Relaxed surfaces of HfNb5C6 (C2/m)

Miller indices refer to the conventional cell with roughly a = 5.5 Å, b = 9.6 Å, c = 5.5 Å, beta = 109.6°. A slab's termination, or an adsorbate's site, needn't be the most stable one. Unless it was free, the lattice is the bulk crystal's, which may come from another functional.

A (111) slab (18 C, 3 Hf and 15 Nb atoms), relaxed in RPBE with the first 12 atoms held:
36
Lattice="5.5458 0 0 1.8457 8.2738 0 0 0 23.1314" pbc="T T F"
C 6.46 7.865 10.539
Nb 3.699 1.658 10.56
C 2.759 3.714 10.572
Nb 1.846 5.794 10.559
C 1.861 0.84 11.559
Nb 0.92 2.896 11.571
C 5.551 4.963 11.592
Nb 4.62 7.034 11.572
Hf 0 0 12.585
C 4.614 2.077 12.593
Nb 3.696 4.137 12.585
C 2.778 6.196 12.577
C 3.569 4.094 7.481
C 7.314 8.237 7.527
Nb 4.508 2.005 7.708
Nb 2.662 6.168 7.703
C 2.808 1.257 8.505
C 6.546 5.417 8.52
Nb 1.959 3.335 8.675
Nb 5.628 7.514 8.676
Nb 1.024 0.456 9.47
C 5.542 2.469 9.457
Hf 4.676 4.579 9.487
C 3.679 6.626 9.47
Nb 2.706 1.222 13.659
C 1.849 3.313 13.652
Nb 6.408 5.341 13.677
C 5.553 7.45 13.671
Nb 5.452 2.464 14.452
Nb 3.612 6.556 14.455
C 4.581 4.536 14.632
C 0.887 0.394 14.651
Nb 6.594 7.914 15.429
Hf 2.842 3.755 15.544
C 3.799 1.648 15.591
C 1.92 5.873 15.603

A (111) slab (18 C, 3 Hf and 15 Nb atoms), relaxed in RPBE with the first 20 atoms held:
36
Lattice="5.5458 0 0 1.8457 8.2738 0 0 0 23.1314" pbc="T T F"
C 3.799 1.648 6.29
Hf 2.842 3.755 6.337
C 1.92 5.873 6.278
Nb 6.594 7.914 6.452
C 0.887 0.394 7.231
C 4.581 4.536 7.249
Nb 5.452 2.464 7.429
Nb 3.612 6.556 7.427
Nb 2.706 1.222 8.222
C 1.849 3.313 8.23
Nb 6.408 5.341 8.205
C 5.553 7.45 8.21
Hf 0 0 9.296
C 4.614 2.077 9.289
Nb 3.696 4.137 9.296
C 2.778 6.196 9.304
C 1.861 0.84 10.323
Nb 0.92 2.896 10.31
C 5.551 4.963 10.289
Nb 4.62 7.034 10.309
Nb 3.694 1.673 11.206
Nb 1.85 5.777 11.2
C 2.778 3.722 11.31
C 6.474 7.868 11.329
Nb 1.042 0.462 12.4
C 5.547 2.469 12.392
Hf 4.689 4.586 12.384
C 3.686 6.63 12.377
Nb 1.975 3.342 13.186
Nb 5.647 7.521 13.171
C 2.822 1.262 13.329
C 6.558 5.422 13.316
Nb 4.521 2.006 14.126
Nb 2.67 6.174 14.129
C 7.329 8.242 14.318
C 3.576 4.099 14.368

A (111) slab with O added as an adsorbate (18 C, 3 Hf, 15 Nb and 1 O atoms), relaxed in RPBE with the first 20 atoms held:
37
Lattice="5.5458 0 0 1.8457 8.2738 0 0 0 23.1314" pbc="T T F"
C 3.569 4.094 6.231
C 7.314 8.237 6.277
Nb 4.508 2.005 6.458
Nb 2.662 6.168 6.453
C 2.808 1.257 7.255
C 6.546 5.417 7.27
Nb 1.959 3.335 7.425
Nb 5.628 7.514 7.426
Nb 1.024 0.456 8.22
C 5.542 2.469 8.207
Hf 4.676 4.579 8.237
C 3.679 6.626 8.22
Nb 3.699 1.658 9.31
C 2.759 3.714 9.322
Nb 1.846 5.794 9.309
C 6.46 7.865 9.289
C 1.861 0.84 10.309
Nb 0.92 2.896 10.321
C 5.551 4.963 10.342
Nb 4.62 7.034 10.322
Hf 5.541 0.041 11.247
Nb 3.7 4.089 11.243
C 4.629 2.094 11.347
C 2.778 6.183 11.328
Nb 2.779 1.236 12.375
C 1.84 3.3 12.376
Nb 6.42 5.351 12.374
C 5.56 7.45 12.387
Nb 3.616 6.5 13.172
C 4.587 4.55 13.346
C 0.889 0.363 13.357
Nb 5.522 2.557 13.524
Nb 6.612 7.901 14.14
C 3.782 1.609 14.264
C 1.927 5.901 14.27
Hf 2.685 3.689 14.362
O 0.978 2.939 15.132

A (111) slab with O added as an adsorbate (18 C, 3 Hf, 15 Nb and 1 O atoms), relaxed in RPBE with the first 20 atoms held:
37
Lattice="5.5458 0 0 1.8457 8.2738 0 0 0 23.1314" pbc="T T F"
C 3.569 4.094 6.231
C 7.314 8.237 6.277
Nb 4.508 2.005 6.458
Nb 2.662 6.168 6.453
C 2.808 1.257 7.255
C 6.546 5.417 7.27
Nb 1.959 3.335 7.425
Nb 5.628 7.514 7.426
Nb 1.024 0.456 8.22
C 5.542 2.469 8.207
Hf 4.676 4.579 8.237
C 3.679 6.626 8.22
Nb 3.699 1.658 9.31
C 2.759 3.714 9.322
Nb 1.846 5.794 9.309
C 6.46 7.865 9.289
C 1.861 0.84 10.309
Nb 0.92 2.896 10.321
C 5.551 4.963 10.342
Nb 4.62 7.034 10.322
Hf 1.863 8.229 11.248
C 4.62 2.066 11.321
Nb 3.68 4.182 11.251
C 2.804 6.204 11.35
Nb 2.708 1.268 12.36
C 1.855 3.318 12.378
Nb 6.468 5.327 12.409
C 5.535 7.439 12.372
Nb 5.457 2.396 13.163
C 4.604 4.526 13.328
C 0.882 0.426 13.372
Nb 3.658 6.697 13.521
C 3.793 1.689 14.238
Nb 6.377 7.852 14.201
Hf 2.877 3.76 14.257
C 1.906 5.828 14.264
O 4.763 7.14 15.086
